Relaxed crystal structures

CoThCl (R-3m), relaxed in r2SCAN+rVV10:
{"group": "R-3m", "cell": {"a": 3.899, "c": 31.765}, "sites": [["Co", "6c", 0, 0, 0.168], ["Th", "6c", 0, 0, 0.4399], ["Cl", "6c", 0, 0, 0.288]]}

Zr5P2Te4 (R-3m), relaxed in r2SCAN+rVV10:
{"group": "R-3m", "cell": {"a": 3.816, "c": 61.576}, "sites": [["Zr", "3a", 0, 0, 0], ["Zr", "6c", 0, 0, 0.0639], ["Zr", "6c", 0, 0, 0.4425], ["P", "6c", 0, 0, 0.2473], ["Te", "6c", 0, 0, 0.1399], ["Te", "6c", 0, 0, 0.3643]]}

Sr2NiGa (R3m), relaxed in r2SCAN+rVV10:
{"group": "R3m", "cell": {"a": 4.221, "c": 24.39}, "sites": [["Sr", "3a", 0, 0, 0], ["Sr", "3a", 0, 0, 0.1708], ["Ni", "3a", 0, 0, 0.4186], ["Ga", "3a", 0, 0, 0.7521]]}
